Relaxed point defects in AlGaTe2 (R3m)

Each is one defect in a periodic cell, named by the atoms that it adds and removes. Nearby atoms may have rearranged, and its site needn't be the most stable one. Unless it was free, the lattice is the bulk crystal's, which may come from another functional.

One interstitial Al atom (Al13Ga12Te24, charge -1), loosely relaxed in r2SCAN+rVV10:
49
Lattice="-8.1486 2.3523 -8.561 -2.0372 -8.2331 -8.561 -10.1858 1.1762 8.561" pbc="T T T"
Ga -10.198 -5.9 -14.618
Te -12.266 -4.857 -13.279
Te -8.185 -4.704 -13.33
Te -6.179 -3.597 -9.846
Te -14.255 -3.541 -9.789
Te -4.077 -7.031 -9.716
Te -10.271 -3.594 -9.7
Te -8.118 -0.062 -9.733
Al -16.228 -4.821 -8.559
Al -8.191 -4.742 -8.538
Al -4.101 -4.519 -8.455
Al -14.249 -1.205 -8.522
Al -10.156 -1.224 -8.508
Al -8.162 2.308 -8.54
Al -12.383 -4.825 -8.398
Ga -16.336 -4.702 -6.098
Ga -8.146 -4.739 -6.061
Ga -6.233 -1.214 -6.073
Ga -4.104 -4.896 -6.007
Ga -14.303 -1.204 -6.048
Ga -10.186 -1.186 -6.026
Ga -12.132 -4.649 -5.94
Te -2.082 -3.559 -4.875
Te -4.057 -0.078 -4.883
Te -8.169 -7.086 -4.788
Te -6.115 -3.569 -4.789
Te -14.302 -3.542 -4.775
Te -12.269 -0.063 -4.761
Te -16.357 -0.025 -4.819
Te -10.084 -3.502 -4.701
Te -8.186 0.02 -4.728
Te -12.203 -2.494 -1.361
Te -14.332 1.167 -1.431
Te -10.178 -5.966 -1.239
Te -8.13 -2.391 -1.228
Te -4.05 -2.389 -1.202
Te -10.139 1.138 -1.247
Te -6.092 1.126 -1.212
Al -12.297 -0.086 -0.221
Al -10.182 -3.615 -0.031
Al -16.12 -0.15 0.048
Al -8.139 -0.047 0.029
Al -4.041 -0.035 0.044
Ga -12.129 1.604 1.714
Al -13.642 -0.931 1.84
Ga -10.232 -3.56 2.444
Ga -4.111 -0.076 2.519
Ga -8.191 -0.001 2.496
Te -10.257 1.146 3.7

One interstitial Al atom (Al13Ga12Te24, charge -3), loosely relaxed in r2SCAN+rVV10:
49
Lattice="-8.1486 2.3523 -8.561 -2.0372 -8.2331 -8.561 -10.1858 1.1762 8.561" pbc="T T T"
Ga -10.246 -5.964 -14.548
Te -8.135 -4.799 -13.368
Te -12.219 -4.58 -13.426
Te -6.28 -3.466 -9.868
Te -4.202 -6.962 -9.769
Te -14.29 -3.473 -9.777
Te -10.249 -3.473 -9.74
Te -8.18 0.087 -9.684
Al -16.371 -4.653 -8.587
Al -2.154 -8.048 -8.45
Al -12.28 -4.696 -8.52
Al -8.21 -4.716 -8.539
Al -10.196 -1.102 -8.5
Al -6.035 -1.216 -8.426
Ga -2.725 -5.536 -6.835
Al -3.859 -2.415 -6.576
Ga -16.304 -4.786 -6.12
Ga -12.232 -4.741 -6.053
Ga -8.056 -4.61 -6.071
Ga -14.303 -1.162 -6.034
Ga -10.257 -1.153 -6.019
Ga -6.368 -1.005 -5.962
Te -2.028 -3.53 -4.853
Te -6.029 -3.406 -4.876
Te -4.092 -0.081 -4.914
Te -14.301 -3.548 -4.822
Te -10.192 -3.53 -4.805
Te -16.31 -0.002 -4.751
Te -12.29 0.056 -4.786
Te -8.017 -6.915 -4.709
Te -8.357 -0.001 -4.566
Te -12.257 -2.329 -1.534
Te -14.392 1.275 -1.317
Te -10.274 -5.853 -1.243
Te -8.206 -2.355 -1.18
Te -4.121 -2.316 -1.182
Te -10.329 1.216 -1.186
Te -6.317 1.132 -1.098
Al -10.385 -3.458 -0.002
Al -14.32 -3.138 0.043
Al -12.535 -0.129 0.005
Al -4.157 0.073 0.016
Al -6.168 -3.493 0.056
Al -8.514 -0.131 0.239
Ga -10.861 -0.752 1.788
Ga -10.147 -3.604 2.442
Ga -4.049 0.072 2.49
Ga -8.039 0.096 2.65
Te -10.259 1.138 3.728

One interstitial Al atom (Al13Ga12Te24, charge +2, atomic moments summing to 0.5 μB), relaxed in r2SCAN+rVV10:
49
Lattice="-8.1486 2.3523 -8.561 -2.0372 -8.2331 -8.561 -10.1858 1.1762 8.561" pbc="T T T"
Ga -10.189 -5.892 -14.661
Te -8.161 -4.716 -13.354
Te -12.193 -4.696 -13.343
Te -4.074 -7.084 -9.895
Te -14.262 -3.524 -9.865
Te -10.202 -3.523 -9.864
Te -8.172 0.015 -9.891
Te -6.129 -3.536 -9.845
Al -16.314 -4.691 -8.629
Al -12.232 -4.699 -8.572
Al -8.17 -4.711 -8.62
Al -14.439 -1.273 -8.487
Al -10.038 -1.257 -8.512
Ga -4.057 -4.804 -6.19
Ga -16.291 -4.475 -6.15
Ga -6.173 -1.124 -6.189
Ga -8.345 -4.816 -6.134
Ga -12.242 -4.696 -6.087
Ga -14.27 -1.177 -6.025
Ga -10.142 -1.198 -6.044
Te -6.127 -3.546 -4.955
Te -2.021 -3.537 -4.92
Te -12.191 0.014 -4.852
Te -4.066 0.003 -4.906
Te -8.17 -7.073 -4.781
Te -14.258 -3.526 -4.768
Te -10.209 -3.542 -4.772
Te -16.293 0.005 -4.758
Te -8.121 0.006 -4.788
Al -4.077 -2.367 -3.626
Te -10.212 -5.896 -1.318
Te -12.208 -2.352 -1.297
Te -8.145 -2.349 -1.315
Te -14.252 1.189 -1.305
Te -10.156 1.196 -1.293
Te -6.121 1.167 -1.294
Te -4.094 -2.355 -0.898
Al -14.25 -3.55 -0.103
Al -10.171 -3.552 -0.071
Al -16.303 0.018 -0.102
Al -12.201 0.013 -0.087
Al -8.151 -0.015 -0.01
Al -4.067 0.179 0.052
Ga -9.973 -3.641 2.406
Ga -12.142 0.039 2.383
Ga -8.15 -0.026 2.476
Ga -4.058 0.045 2.516
Te -10.178 1.182 3.743
Al -10.195 1.17 8.535

One interstitial Al atom (Al13Ga12Te24, charge -2, atomic moments summing to 0.4 μB), loosely relaxed in r2SCAN+rVV10:
49
Lattice="-8.1486 2.3523 -8.561 -2.0372 -8.2331 -8.561 -10.1858 1.1762 8.561" pbc="T T T"
Ga -10.233 -5.878 -14.565
Te -8.091 -4.81 -13.353
Te -12.244 -4.579 -13.403
Te -14.298 -3.481 -9.792
Te -10.256 -3.491 -9.764
Te -6.263 -3.427 -9.843
Te -8.271 0.14 -9.756
Te -4.229 -6.907 -9.749
Al -16.366 -4.663 -8.585
Al -2.163 -8.026 -8.476
Al -12.287 -4.694 -8.518
Al -8.21 -4.695 -8.546
Al -10.24 -1.118 -8.526
Al -6.209 -1.105 -8.521
Ga -2.719 -5.466 -6.741
Al -3.821 -2.517 -6.495
Ga -16.267 -4.807 -6.124
Ga -8.067 -4.633 -6.079
Ga -12.209 -4.739 -6.049
Ga -14.271 -1.187 -6.036
Ga -10.245 -1.153 -6.045
Ga -6.339 -1.006 -6.034
Te -6.054 -3.375 -4.888
Te -4.101 -0.11 -4.918
Te -14.28 -3.569 -4.81
Te -10.168 -3.519 -4.804
Te -12.265 0.046 -4.789
Te -8.059 -6.953 -4.735
Te -2.008 -3.57 -4.743
Te -16.263 -0.01 -4.731
Te -8.314 0.044 -4.664
Te -12.243 -2.343 -1.553
Te -14.397 1.242 -1.283
Te -10.266 -5.826 -1.22
Te -8.223 -2.364 -1.169
Te -4.147 -2.309 -1.204
Te -10.366 1.184 -1.126
Te -6.304 1.156 -1.14
Al -10.403 -3.434 0.046
Al -14.274 -3.153 0.012
Al -12.558 -0.203 0.043
Al -4.175 0.067 0.02
Al -6.174 -3.502 0.051
Al -8.409 -0.082 0.173
Ga -10.867 -0.812 1.844
Ga -10.112 -3.591 2.497
Ga -4.058 0.057 2.489
Ga -8.071 0.053 2.623
Te -10.243 1.134 3.74

One interstitial Te atom (Al12Ga12Te25, charge +2), loosely relaxed in r2SCAN+rVV10:
49
Lattice="-8.1486 2.3523 -8.561 -2.0372 -8.2331 -8.561 -10.1858 1.1762 8.561" pbc="T T T"
Ga -10.166 -5.87 -14.639
Te -8.124 -4.693 -13.337
Te -12.142 -4.644 -13.299
Te -4.079 -7.099 -9.867
Te -6.139 -3.542 -9.926
Te -14.255 -3.513 -9.816
Te -10.189 -3.447 -9.842
Te -8.126 -0.004 -9.813
Al -16.304 -4.711 -8.62
Al -12.189 -4.687 -8.581
Al -8.164 -4.682 -8.604
Al -14.457 -1.263 -8.444
Al -9.972 -1.252 -8.372
Ga -4.236 -4.8 -6.208
Ga -6.223 -1.276 -6.163
Ga -12.17 -4.672 -6.09
Ga -8.175 -4.702 -6.117
Ga -16.244 -4.443 -6.13
Ga -14.237 -1.124 -5.982
Ga -10.094 -1.196 -5.918
Te -8.172 -7.005 -4.762
Te -6.135 -3.559 -4.827
Te -14.204 -3.506 -4.778
Te -12.172 0.034 -4.775
Te -10.158 -3.565 -4.734
Te -8.051 0.034 -4.744
Te -16.272 0.057 -4.738
Te -3.18 -1.961 -3.319
Te -10.071 1.25 -1.389
Te -10.192 -5.9 -1.302
Te -12.21 -2.388 -1.291
Te -8.111 -2.325 -1.321
Te -14.292 1.193 -1.322
Te -6.065 1.174 -1.258
Te -4.064 -2.336 -0.556
Al -12.147 0.056 -0.278
Al -14.31 -3.55 -0.112
Al -10.132 -3.542 -0.096
Al -16.285 -0.055 -0.066
Al -12.219 -7.056 -0.006
Al -8.127 0.016 -0.02
Al -4.042 0.237 0.178
Ga -12.04 0.147 2.166
Ga -9.861 -3.642 2.384
Ga -8.109 0.025 2.47
Ga -4.037 0.09 2.638
Te -12.161 -2.382 3.223
Te -14.25 1.212 3.386
Te -10.175 1.19 3.717

One interstitial Te atom (Al12Ga12Te25, charge +4), relaxed in r2SCAN+rVV10:
49
Lattice="-8.1486 2.3523 -8.561 -2.0372 -8.2331 -8.561 -10.1858 1.1762 8.561" pbc="T T T"
Al -10.085 -5.89 -16.951
Ga -10.145 -5.88 -14.484
Te -12.2 -4.693 -13.262
Te -8.113 -4.636 -13.291
Te -6.112 -3.561 -9.851
Te -14.27 -3.526 -9.828
Te -10.161 -3.489 -9.815
Te -4.056 -7.123 -9.579
Te -8.115 -0.038 -9.584
Al -16.316 -4.732 -8.65
Al -12.203 -4.71 -8.631
Al -8.152 -4.736 -8.575
Al -14.372 -1.226 -8.526
Al -10.152 -1.261 -8.377
Ga -8.199 -4.753 -6.084
Ga -4.215 -4.84 -6.099
Ga -16.321 -4.511 -6.135
Ga -12.22 -4.538 -6.115
Ga -6.232 -1.271 -6.076
Ga -14.228 -1.109 -6.028
Ga -10.171 -1.2 -5.913
Te -6.142 -3.585 -4.812
Te -14.269 -3.492 -4.826
Te -16.305 0.022 -4.774
Te -8.207 -7.035 -4.72
Te -10.183 -3.591 -4.735
Te -12.222 0 -4.71
Te -8.097 -0.024 -4.707
Te -2.053 -1.169 -3.169
Te -12.21 -2.441 -1.444
Te -14.347 1.216 -1.445
Te -10.067 1.239 -1.419
Te -10.224 -5.901 -1.266
Te -8.144 -2.364 -1.315
Te -6.05 1.148 -1.277
Te -4.049 -2.362 -1.015
Al -12.205 0.018 -0.494
Al -10.191 -3.524 -0.079
Al -14.217 -3.425 -0.061
Al -8.133 -0.006 -0.079
Al -16.156 -0.082 -0.021
Al -4.149 0.018 0.189
Ga -12.266 0.054 1.935
Ga -10.063 -3.544 2.428
Ga -8.021 -0.065 2.431
Ga -4.098 0.018 2.654
Te -12.279 -2.244 3.374
Te -10.282 1.141 3.405
Te -14.226 1.203 3.387

One interstitial Te atom (Al12Ga12Te25, charge -2), loosely relaxed in r2SCAN+rVV10:
49
Lattice="-8.1486 2.3523 -8.561 -2.0372 -8.2331 -8.561 -10.1858 1.1762 8.561" pbc="T T T"
Ga -10.118 -5.835 -14.791
Te -12.094 -4.623 -13.461
Te -14.275 -3.683 -10.232
Te -6.15 -3.557 -9.887
Te -4.051 -6.964 -9.807
Te -10.202 -3.448 -9.816
Te -8.054 -0.04 -9.797
Al -16.263 -4.651 -8.82
Al -12.33 -4.605 -8.725
Al -10.388 -0.994 -8.704
Al -8.182 -4.728 -8.638
Al -15.615 -1.952 -8.362
Te -13.442 -0.637 -7.851
Ga -16.212 -4.573 -6.354
Ga -12.237 -4.626 -6.253
Ga -8.083 -4.666 -6.183
Ga -5.989 -1.171 -6.168
Ga -10.163 -1.021 -6.198
Ga -4.015 -4.622 -6.147
Ga -14.061 -1.044 -5.429
Te -8.081 -7.082 -5.022
Te -18.244 -3.487 -5.018
Te -10.18 -3.463 -5.02
Te -8.026 0.055 -4.953
Te -14.242 -3.599 -4.793
Te -6.066 -3.497 -4.845
Te -16.36 0.043 -4.728
Te -11.905 0.185 -4.494
Te -3.511 -2.026 -2.005
Te -8.323 -2.328 -1.673
Te -10.231 -5.902 -1.463
Te -12.3 -2.299 -1.359
Te -14.253 1.122 -1.396
Te -10.063 1.215 -1.258
Te -6.059 1.104 -1.246
Al -10.174 -3.52 -0.26
Al -3.998 -0.254 -0.143
Al -8.092 -0.199 -0.14
Al -16.212 -0.038 -0.067
Al -12.175 0.051 -0.148
Al -14.269 -3.459 -0.044
Ga -9.994 -3.543 2.207
Ga -8.081 -0.086 2.333
Ga -12.171 0.046 2.327
Ga -3.902 -0.045 2.377
Te -12.08 -2.321 3.548
Te -10.101 1.221 3.546
Te -14.169 1.272 3.59
Al -10.174 1.177 8.429

One interstitial Te atom (Al12Ga12Te25, charge -4), loosely relaxed in r2SCAN+rVV10:
49
Lattice="-8.1486 2.3523 -8.561 -2.0372 -8.2331 -8.561 -10.1858 1.1762 8.561" pbc="T T T"
Ga -10.237 -5.926 -14.655
Te -8.164 -4.712 -13.46
Te -12.237 -4.709 -13.394
Te -10.28 -3.423 -10.124
Al -7.923 -4.575 -9.714
Te -14.186 -3.5 -9.74
Te -4.035 -6.859 -9.596
Te -7.967 -0.073 -9.618
Al -12.004 -4.768 -8.587
Al -16.232 -4.728 -8.556
Al -8.155 2.337 -8.55
Al -10.03 -1.261 -8.543
Al -4.312 -4.175 -8.376
Al -5.74 -1.643 -8.399
Te -7.239 -4.124 -7.329
Ga -9.427 -5.499 -6.656
Ga -16.242 -4.707 -6.089
Ga -12.152 -4.605 -6.124
Ga -10.106 -1.346 -6.073
Ga -14.184 -1.126 -6.139
Ga -4.029 -4.55 -5.922
Ga -5.926 -1.209 -5.934
Te -14.219 -3.481 -4.899
Te -12.136 0.021 -4.896
Te -16.238 -0.031 -4.847
Te -8.14 -0.024 -4.824
Te -8.158 -7.095 -4.69
Te -10.201 -3.568 -4.658
Te -1.85 -3.485 -4.716
Te -3.916 0.132 -4.675
Te -5.772 -3.324 -4.349
Te -15.959 -2.176 -2.006
Te -6.047 1.043 -1.57
Te -12.155 -2.375 -1.259
Te -14.215 1.242 -1.289
Te -10.139 -5.866 -1.177
Te -8.1 -2.251 -1.201
Te -3.909 -2.281 -1.112
Te -10.242 1.146 -1.086
Al -10.139 -3.465 -0.011
Al -6.052 -3.46 -0.046
Al -4.05 0.132 -0.003
Al -8.081 0.305 0.013
Al -13.232 -0.584 0.367
Ga -10.142 -3.496 2.454
Ga -8.016 -0.051 2.454
Ga -12.201 0.009 2.488
Ga -4.148 0.091 2.47
Te -10.124 1.196 3.618

One interstitial Te atom (Al12Ga12Te25, charge +3, atomic moments summing to 0.6 μB), relaxed in r2SCAN+rVV10:
49
Lattice="-8.1486 2.3523 -8.561 -2.0372 -8.2331 -8.561 -10.1858 1.1762 8.561" pbc="T T T"
Ga -10.134 -5.885 -14.504
Te -12.193 -4.699 -13.282
Te -8.12 -4.619 -13.302
Te -6.09 -3.589 -9.871
Te -14.27 -3.52 -9.848
Te -10.146 -3.492 -9.827
Te -4.056 -7.168 -9.587
Te -8.094 -0.097 -9.551
Al -16.332 -4.705 -8.678
Al -12.203 -4.692 -8.648
Al -8.136 -4.734 -8.575
Al -14.387 -1.248 -8.485
Al -10.154 -1.277 -8.357
Al -8.038 2.304 -8.406
Ga -16.34 -4.493 -6.188
Ga -4.208 -4.82 -6.092
Ga -8.179 -4.725 -6.082
Ga -12.215 -4.525 -6.147
Ga -6.189 -1.267 -6.076
Ga -14.263 -1.119 -5.996
Ga -10.169 -1.192 -5.901
Te -6.127 -3.577 -4.779
Te -14.282 -3.509 -4.834
Te -16.328 0.057 -4.77
Te -8.2 -7.029 -4.74
Te -10.183 -3.582 -4.741
Te -12.235 -0.005 -4.7
Te -8.08 -0.023 -4.712
Te -2.036 -1.224 -3.138
Te -12.22 -2.43 -1.42
Te -14.36 1.208 -1.43
Te -10.071 1.24 -1.417
Te -10.252 -5.901 -1.308
Te -8.145 -2.379 -1.307
Te -6.037 1.146 -1.28
Te -4.077 -2.414 -0.967
Al -12.212 0.034 -0.46
Al -14.218 -3.464 -0.052
Al -10.197 -3.539 -0.08
Al -8.123 -0.011 -0.094
Al -16.147 -0.127 0.011
Al -4.151 -0.019 0.183
Ga -12.281 0.134 1.966
Ga -10.074 -3.529 2.426
Ga -8.032 -0.035 2.403
Ga -4.1 0.008 2.646
Te -12.28 -2.2 3.37
Te -10.243 1.197 3.365
Te -14.25 1.267 3.402

One interstitial Te atom (Al12Ga12Te25, charge -3, atomic moments summing to 0.4 μB), loosely relaxed in r2SCAN+rVV10:
49
Lattice="-8.1486 2.3523 -8.561 -2.0372 -8.2331 -8.561 -10.1858 1.1762 8.561" pbc="T T T"
Al -10.177 -5.877 -17.087
Ga -10.222 -5.919 -14.633
Te -12.242 -4.674 -13.428
Te -8.145 -4.713 -13.434
Te -10.299 -3.447 -10.146
Al -7.923 -4.558 -9.724
Te -14.182 -3.506 -9.735
Te -4.053 -6.874 -9.603
Te -7.985 -0.082 -9.597
Al -12.006 -4.788 -8.569
Al -16.229 -4.716 -8.551
Al -10.063 -1.303 -8.539
Al -4.289 -4.286 -8.408
Al -5.836 -1.533 -8.44
Te -7.279 -4.064 -7.334
Ga -9.445 -5.487 -6.69
Ga -16.235 -4.701 -6.083
Ga -12.169 -4.609 -6.108
Ga -10.109 -1.37 -6.069
Ga -14.17 -1.117 -6.128
Ga -4.038 -4.507 -5.915
Ga -5.857 -1.236 -5.925
Te -14.228 -3.474 -4.882
Te -8.097 -0.054 -4.875
Te -12.117 0.024 -4.881
Te -16.231 -0.026 -4.836
Te -8.159 -7.073 -4.721
Te -10.21 -3.585 -4.652
Te -1.85 -3.504 -4.723
Te -3.912 0.139 -4.657
Te -5.781 -3.335 -4.346
Te -15.911 -2.137 -1.959
Te -6.064 1.051 -1.553
Te -12.17 -2.402 -1.264
Te -14.242 1.247 -1.311
Te -10.141 -5.872 -1.187
Te -8.101 -2.255 -1.216
Te -3.914 -2.294 -1.132
Te -10.304 1.109 -1.065
Al -10.123 -3.477 -0.008
Al -6.052 -3.462 -0.039
Al -4.074 0.104 0.001
Al -8.106 0.278 0.013
Al -13.044 -0.467 0.286
Ga -10.117 -3.507 2.457
Ga -12.213 0.003 2.54
Ga -8.027 -0.048 2.458
Ga -4.151 0.078 2.47
Te -10.13 1.193 3.637

One interstitial Te atom (Al12Ga12Te25, charge -5, atomic moments summing to 0.3 μB), loosely relaxed in r2SCAN+rVV10:
49
Lattice="-8.1486 2.3523 -8.561 -2.0372 -8.2331 -8.561 -10.1858 1.1762 8.561" pbc="T T T"
Ga -10.242 -5.935 -14.633
Te -12.23 -4.697 -13.367
Te -8.162 -4.722 -13.392
Te -10.318 -3.415 -10.107
Al -7.879 -4.53 -9.932
Te -14.214 -3.495 -9.713
Te -4.064 -6.848 -9.566
Te -7.965 -0.11 -9.589
Al -12.011 -4.768 -8.588
Al -16.255 -4.728 -8.531
Al -10.042 -1.298 -8.508
Al -8.212 2.306 -8.528
Al -4.352 -4.158 -8.394
Al -5.772 -1.622 -8.432
Te -7.275 -4.064 -7.477
Ga -9.434 -5.482 -6.737
Ga -16.243 -4.698 -6.069
Ga -12.167 -4.625 -6.133
Ga -14.171 -1.127 -6.112
Ga -10.101 -1.332 -6.042
Ga -5.914 -1.189 -5.954
Ga -4.045 -4.549 -5.945
Te -14.207 -3.482 -4.877
Te -16.222 -0.011 -4.838
Te -12.135 0.015 -4.846
Te -8.133 -0.025 -4.789
Te -8.146 -7.048 -4.741
Te -10.198 -3.59 -4.677
Te -1.86 -3.491 -4.732
Te -3.907 0.135 -4.655
Te -5.789 -3.321 -4.381
Te -15.831 -2.101 -2.082
Te -6.005 1.028 -1.52
Te -14.203 1.252 -1.297
Te -10.179 -5.899 -1.152
Te -12.148 -2.382 -1.221
Te -8.106 -2.275 -1.176
Te -3.892 -2.303 -1.085
Te -10.233 1.144 -1.097
Al -10.135 -3.505 0.019
Al -6.046 -3.462 -0.023
Al -4.048 0.091 0.032
Al -8.067 0.307 -0.004
Al -13.264 -0.583 0.371
Ga -8.005 -0.046 2.432
Ga -10.121 -3.519 2.48
Ga -12.209 0.019 2.481
Ga -4.119 0.071 2.493
Te -10.113 1.184 3.608

Ga in place of one Al atom (Al11Ga13Te24, charge -2), relaxed in r2SCAN+rVV10:
48
Lattice="-8.1486 2.3523 -8.561 -2.0372 -8.2331 -8.561 -10.1858 1.1762 8.561" pbc="T T T"
Ga -10.097 -5.827 -14.726
Te -8.087 -4.67 -13.386
Te -12.229 -4.688 -13.338
Te -4.077 -7.035 -9.892
Te -8.142 -0.005 -9.876
Te -14.268 -3.537 -9.819
Te -10.2 -3.546 -9.844
Te -6.098 -3.517 -9.801
Al -4.083 -4.776 -8.58
Al -16.37 -4.652 -8.597
Al -12.219 -4.704 -8.582
Al -8.159 -4.707 -8.602
Al -10.18 -1.104 -8.629
Al -6.177 -1.145 -8.58
Ga -9.504 1.58 -7.937
Ga -10.146 -1.133 -6.155
Ga -16.252 -4.69 -6.121
Ga -12.19 -4.701 -6.102
Ga -8.149 -4.702 -6.122
Ga -4.067 -4.738 -6.101
Ga -14.248 -1.163 -6.118
Ga -6.132 -1.155 -6.103
Te -6.105 -3.523 -4.86
Te -12.203 0.015 -4.877
Te -8.14 -7.036 -4.835
Te -14.222 -3.509 -4.832
Te -10.166 -3.53 -4.835
Te -2.032 -3.529 -4.833
Te -16.266 0.031 -4.822
Te -8.137 -0.014 -4.785
Te -4.074 0.01 -4.829
Te -4.128 -2.38 -1.331
Te -8.17 -2.35 -1.261
Te -6.136 1.176 -1.267
Te -12.229 -2.361 -1.228
Te -14.275 1.183 -1.233
Te -10.222 1.162 -1.247
Te -10.279 -5.93 -1.129
Al -3.993 -0.031 -0.067
Al -10.177 -3.616 -0.031
Al -6.131 -3.532 -0.034
Al -12.255 -0.015 0.006
Al -8.152 0.004 -0.02
Ga -10.149 -3.496 2.445
Ga -4.013 0.014 2.402
Ga -12.222 0.004 2.477
Ga -8.129 0.028 2.459
Te -10.177 1.18 3.739

Ga in place of one Al atom (Al11Ga13Te24, charge -4), loosely relaxed in r2SCAN+rVV10:
48
Lattice="-8.1486 2.3523 -8.561 -2.0372 -8.2331 -8.561 -10.1858 1.1762 8.561" pbc="T T T"
Ga -10.03 -5.78 -14.763
Te -8.044 -4.641 -13.366
Te -12.17 -4.666 -13.342
Te -14.167 -3.547 -9.975
Te -4.065 -7.042 -9.886
Te -8.126 -0.006 -9.873
Te -10.164 -3.549 -9.836
Te -6.046 -3.506 -9.805
Al -10.207 -1.083 -8.677
Al -12.234 -4.669 -8.607
Al -8.108 -4.687 -8.616
Al -16.371 -4.009 -8.503
Al -15.12 -1.639 -8.319
Ga -9.482 1.581 -7.929
Ga -10.086 -1.085 -6.207
Ga -16.194 -4.653 -6.132
Ga -12.177 -4.657 -6.127
Ga -8.106 -4.685 -6.141
Ga -4.025 -4.723 -6.127
Ga -14.218 -1.153 -6.094
Ga -6.082 -1.149 -6.149
Te -8.109 -7.017 -4.858
Te -10.126 -3.507 -4.874
Te -6.064 -3.508 -4.872
Te -2 -3.509 -4.858
Te -12.148 0.04 -4.901
Te -4.026 0.009 -4.863
Te -14.166 -3.516 -4.764
Te -8.074 0.016 -4.822
Te -16.236 0.063 -4.748
Te -8.134 -2.249 -1.418
Te -10.365 -5.977 -1.284
Te -6.11 1.195 -1.257
Te -12.12 -2.397 -1.159
Te -10.184 1.173 -1.208
Te -14.241 1.29 -1.16
Te -4.221 -2.432 -1.149
Al -3.976 -0.077 -0.093
Al -12.289 -0.029 -0.06
Al -16.277 0.071 -0.068
Al -9.8 -3.816 -0.025
Al -14.19 -3.581 -0.047
Al -8.121 -0.016 -0.031
Ga -10.06 -3.481 2.413
Ga -12.194 -0.002 2.407
Ga -3.946 0.046 2.375
Ga -8.082 0.003 2.451
Te -10.151 1.198 3.671

Ga in place of one Al atom (Al11Ga13Te24, charge -1, atomic moments summing to 0.5 μB), loosely relaxed in r2SCAN+rVV10:
48
Lattice="-8.1486 2.3523 -8.561 -2.0372 -8.2331 -8.561 -10.1858 1.1762 8.561" pbc="T T T"
Ga -10.209 -5.901 -14.536
Te -8.133 -4.698 -13.411
Te -12.255 -4.694 -13.304
Te -4.08 -7.037 -9.93
Te -8.136 -0.02 -9.932
Te -14.266 -3.528 -9.813
Te -10.204 -3.528 -9.808
Te -6.11 -3.527 -9.804
Al -4.071 -4.758 -8.586
Al -16.38 -4.652 -8.616
Al -12.234 -4.696 -8.57
Al -8.166 -4.712 -8.587
Al -10.164 -1.091 -8.612
Al -6.15 -1.149 -8.59
Ga -9.069 1.813 -8.184
Ga -16.272 -4.708 -6.14
Ga -12.22 -4.704 -6.095
Ga -8.166 -4.713 -6.11
Ga -4.065 -4.74 -6.104
Ga -14.263 -1.168 -6.094
Ga -10.16 -1.151 -6.124
Ga -6.136 -1.159 -6.11
Te -6.11 -3.528 -4.862
Te -8.137 -7.062 -4.829
Te -14.265 -3.525 -4.814
Te -10.188 -3.519 -4.826
Te -2.031 -3.536 -4.837
Te -16.31 0.005 -4.812
Te -12.212 0.005 -4.842
Te -4.083 0.004 -4.84
Te -8.15 -0.038 -4.743
Te -12.235 -2.362 -1.257
Te -4.109 -2.362 -1.3
Te -14.271 1.182 -1.252
Te -6.13 1.173 -1.253
Te -10.269 -5.92 -1.223
Te -8.156 -2.342 -1.247
Te -10.209 1.175 -1.241
Al -10.185 -3.618 -0.058
Al -3.997 -0.014 -0.054
Al -6.125 -3.531 -0.01
Al -12.252 -0.018 -0.006
Al -8.154 0 -0.009
Ga -10.174 -3.509 2.42
Ga -4.04 0.007 2.432
Ga -12.22 0 2.467
Ga -8.147 0.011 2.466
Te -10.188 1.178 3.75

Ga in place of one Te atom (Al12Ga13Te23, charge +1), relaxed in r2SCAN+rVV10:
48
Lattice="-8.1486 2.3523 -8.561 -2.0372 -8.2331 -8.561 -10.1858 1.1762 8.561" pbc="T T T"
Ga -10.349 -5.863 -14.648
Te -12.287 -4.69 -13.343
Te -4.12 -7.053 -9.893
Te -14.26 -3.535 -9.85
Te -8.171 -0.039 -9.87
Te -10.196 -3.546 -9.833
Te -6.129 -3.527 -9.836
Al -12.233 -4.712 -8.577
Al -8.157 -4.708 -8.565
Al -4.115 -4.742 -8.581
Al -14.239 -1.196 -8.588
Al -10.194 -1.19 -8.585
Al -6.134 -1.172 -8.571
Al -16.235 -4.749 -8.535
Ga -12.167 -4.677 -6.092
Ga -8.11 -4.685 -6.084
Ga -4.091 -4.717 -6.098
Ga -14.198 -1.154 -6.107
Ga -10.161 -1.153 -6.101
Ga -6.119 -1.124 -6.084
Ga -16.108 -4.61 -6.036
Ga -18.369 -3.718 -5.576
Te -8.153 -7.044 -4.81
Te -2.006 -3.588 -4.842
Te -14.147 -3.477 -4.764
Te -10.142 -3.508 -4.824
Te -6.08 -3.478 -4.817
Te -16.266 -0.008 -4.835
Te -12.197 0.036 -4.826
Te -8.158 0.024 -4.792
Te -4.096 0.055 -4.768
Te -4.077 -2.359 -1.292
Te -14.26 1.147 -1.26
Te -6.142 1.192 -1.295
Te -10.221 -6.002 -1.207
Te -12.219 -2.388 -1.201
Te -8.17 -2.382 -1.234
Te -10.216 1.158 -1.244
Al -10.188 -3.651 -0.068
Al -0.144 -0.078 -0.004
Al -12.24 -0.019 0.02
Al -8.158 -0.004 -0.024
Al -4.097 0.002 -0.044
Ga -10.122 -3.391 2.427
Ga -4.093 0.028 2.446
Ga -8.134 0.047 2.457
Ga -12.234 0.072 2.505
Te -10.17 1.187 3.746
